Relaxed crystal structures

Mg2Cu6Si3 (Ibam), relaxed in r2SCAN:
{"group": "Ibam", "cell": {"a": 7.027, "b": 17.556, "c": 4.792}, "sites": [["Cu", "8g", 0, 0.3212, 0.25], ["Mg", "8j", 0.1224, 0.1414, 0], ["Cu", "8j", 0.2586, 0.4187, 0], ["Si", "4a", 0, 0, 0.25], ["Cu", "8j", 0.1003, 0.5525, 0], ["Si", "8j", 0.2105, 0.7801, 0]]}

Mg2Os4Si5 (Ibam), relaxed in r2SCAN:
{"group": "Ibam", "cell": {"a": 7.471, "b": 15.784, "c": 5.307}, "sites": [["Os", "8g", 0, 0.3062, 0.25], ["Mg", "8j", 0.1077, 0.145, 0], ["Os", "8j", 0.2577, 0.4402, 0], ["Si", "4a", 0, 0, 0.25], ["Si", "8j", 0.0741, 0.5695, 0], ["Si", "8j", 0.2136, 0.7866, 0]]}

Hf2Re4Si5 (Ibam), relaxed in r2SCAN:
{"group": "Ibam", "cell": {"a": 7.699, "b": 16.08, "c": 5.161}, "sites": [["Re", "8g", 0, 0.306, 0.25], ["Hf", "8j", 0.124, 0.1414, 0], ["Re", "8j", 0.2486, 0.4418, 0], ["Si", "4a", 0, 0, 0.25], ["Si", "8j", 0.0724, 0.5651, 0], ["Si", "8j", 0.2068, 0.789, 0]]}

Mg2Re4Si5 (Ibam), relaxed in r2SCAN:
{"group": "Ibam", "cell": {"a": 7.631, "b": 16.512, "c": 4.983}, "sites": [["Re", "8g", 0, 0.3059, 0.25], ["Mg", "8j", 0.1104, 0.1442, 0], ["Re", "8j", 0.2466, 0.4354, 0], ["Si", "4a", 0, 0, 0.25], ["Si", "8j", 0.0856, 0.5642, 0], ["Si", "8j", 0.2061, 0.7879, 0]]}

Au8Si3 (Ibam), relaxed in r2SCAN:
{"group": "Ibam", "cell": {"a": 10.062, "b": 14.897, "c": 5.238}, "sites": [["Au", "8g", 0, 0.2474, 0.25], ["Au", "8j", 0.1469, 0.0989, 0], ["Au", "8j", 0.2108, 0.4186, 0], ["Si", "4a", 0, 0, 0.25], ["Au", "8j", 0.0731, 0.5822, 0], ["Si", "8j", 0.2254, 0.7615, 0]]}

Cu3Al4Si4 (Ibam), relaxed in PBEsol:
{"group": "Ibam", "cell": {"a": 5.821, "b": 22.312, "c": 4.872}, "sites": [["Cu", "4a", 0, 0, 0.25], ["Cu", "8g", 0, 0.3609, 0.25], ["Al", "8j", 0.3474, 0.044, 0], ["Al", "8j", 0.8471, 0.0891, 0], ["Si", "8j", 0.1556, 0.1823, 0], ["Si", "8j", 0.7433, 0.2102, 0]]}

Cu3Al4Si4 (Ibam), relaxed in r2SCAN:
{"group": "Ibam", "cell": {"a": 5.872, "b": 22.195, "c": 5.123}, "sites": [["Cu", "4a", 0, 0, 0.25], ["Cu", "8g", 0, 0.3611, 0.25], ["Al", "8j", 0.3422, 0.0438, 0], ["Al", "8j", 0.8032, 0.0785, 0], ["Si", "8j", 0.2434, 0.202, 0], ["Si", "8j", 0.8369, 0.193, 0]]}

Be8Si3 (Ibam), relaxed in r2SCAN:
{"group": "Ibam", "cell": {"a": 5.788, "b": 17.024, "c": 4.441}, "sites": [["Be", "8g", 0, 0.3432, 0.25], ["Be", "8j", 0.1154, 0.1339, 0], ["Be", "8j", 0.2485, 0.4167, 0], ["Si", "4a", 0, 0, 0.25], ["Be", "8j", 0.1166, 0.5473, 0], ["Si", "8j", 0.1892, 0.7766, 0]]}

Pt3Al4Si4 (Ibam), relaxed in r2SCAN:
{"group": "Ibam", "cell": {"a": 5.779, "b": 22.573, "c": 5.498}, "sites": [["Pt", "4a", 0, 0, 0.25], ["Pt", "8g", 0, 0.3595, 0.25], ["Al", "8j", 0.3396, 0.0445, 0], ["Al", "8j", 0.7884, 0.0764, 0], ["Si", "8j", 0.2117, 0.1981, 0], ["Si", "8j", 0.797, 0.199, 0]]}

Cu6Be2Si3 (Ibam), relaxed in r2SCAN:
{"group": "Ibam", "cell": {"a": 6.197, "b": 17.344, "c": 4.737}, "sites": [["Cu", "8g", 0, 0.3341, 0.25], ["Cu", "8j", 0.1267, 0.1432, 0], ["Cu", "8j", 0.2553, 0.4201, 0], ["Si", "4a", 0, 0, 0.25], ["Be", "8j", 0.1163, 0.5467, 0], ["Si", "8j", 0.191, 0.777, 0]]}
